Relaxed structures: I4/mmm WSi2(101) on Fddd TiSi2(010)

6 cells of WSi2(101) on 4 of TiSi2(010), with [10-1] along [001]; the film is strained by +1.0% and −0.6% in the plane and +0.1% along its normal. The learned potential PET-MAD placed the film on the substrate, for up to three pairs of terminations. DFT then relaxed up to 6 Å on each side of the interface, with the rest of the substrate held and the rest of the film rigid, and the same atoms of each slab alone.

The strained slab of I4/mmm WSi2(101) alone (48 Si and 24 W atoms), relaxed in r2SCAN+rVV10:
72
Lattice="0 8.5082 0 -9.5545 0 0 0 0 24" pbc="T T F"
Si -6.374 2.902 6.652
Si -3.189 2.902 6.652
Si -0.004 2.902 6.652
Si -7.966 7.156 6.652
Si -4.781 7.156 6.652
Si -1.596 7.156 6.652
W -7.966 1.124 7.624
W -4.781 1.124 7.624
W -1.597 1.124 7.624
W -6.374 5.378 7.624
W -3.189 5.378 7.624
W -0.004 5.378 7.624
Si -7.966 3.585 8.483
Si -4.781 3.585 8.483
Si -1.597 3.585 8.483
Si -6.374 7.839 8.483
Si -3.189 7.839 8.483
Si -0.004 7.839 8.483
Si -6.374 1.763 9.503
Si -3.189 1.763 9.502
Si -0.004 1.763 9.503
Si -7.966 6.017 9.503
Si -4.781 6.017 9.503
Si -1.597 6.017 9.502
W -6.374 4.191 10.531
W -3.189 4.191 10.531
W -0.004 4.191 10.531
W -7.966 8.445 10.531
W -4.781 8.445 10.531
W -1.597 8.445 10.531
Si -7.966 2.368 11.492
Si -4.781 2.368 11.492
Si -1.597 2.368 11.492
Si -6.374 6.622 11.492
Si -3.189 6.622 11.492
Si -0.004 6.622 11.492
Si -6.374 0.533 12.496
Si -3.189 0.533 12.496
Si -0.004 0.533 12.496
Si -7.966 4.787 12.496
Si -4.781 4.787 12.496
Si -1.596 4.787 12.496
W -6.374 2.972 13.457
W -3.189 2.972 13.457
W -0.004 2.972 13.457
W -7.967 7.226 13.457
W -4.782 7.226 13.457
W -1.597 7.226 13.457
Si -7.965 1.158 14.484
Si -4.78 1.158 14.484
Si -1.595 1.158 14.484
Si -6.372 5.412 14.484
Si -3.188 5.412 14.484
Si -0.003 5.412 14.484
Si -7.964 3.581 15.477
Si -4.779 3.581 15.477
Si -1.594 3.581 15.477
Si -6.372 7.835 15.477
Si -3.187 7.835 15.477
Si -0.002 7.835 15.477
W -6.372 1.777 16.372
W -3.187 1.777 16.372
W -0.002 1.777 16.372
W -7.964 6.031 16.372
W -4.779 6.031 16.372
W -1.594 6.031 16.372
Si -6.37 4.24 17.319
Si -3.186 4.24 17.319
Si -0.001 4.24 17.319
Si -7.963 8.494 17.319
Si -4.778 8.494 17.319
Si -1.593 8.494 17.319
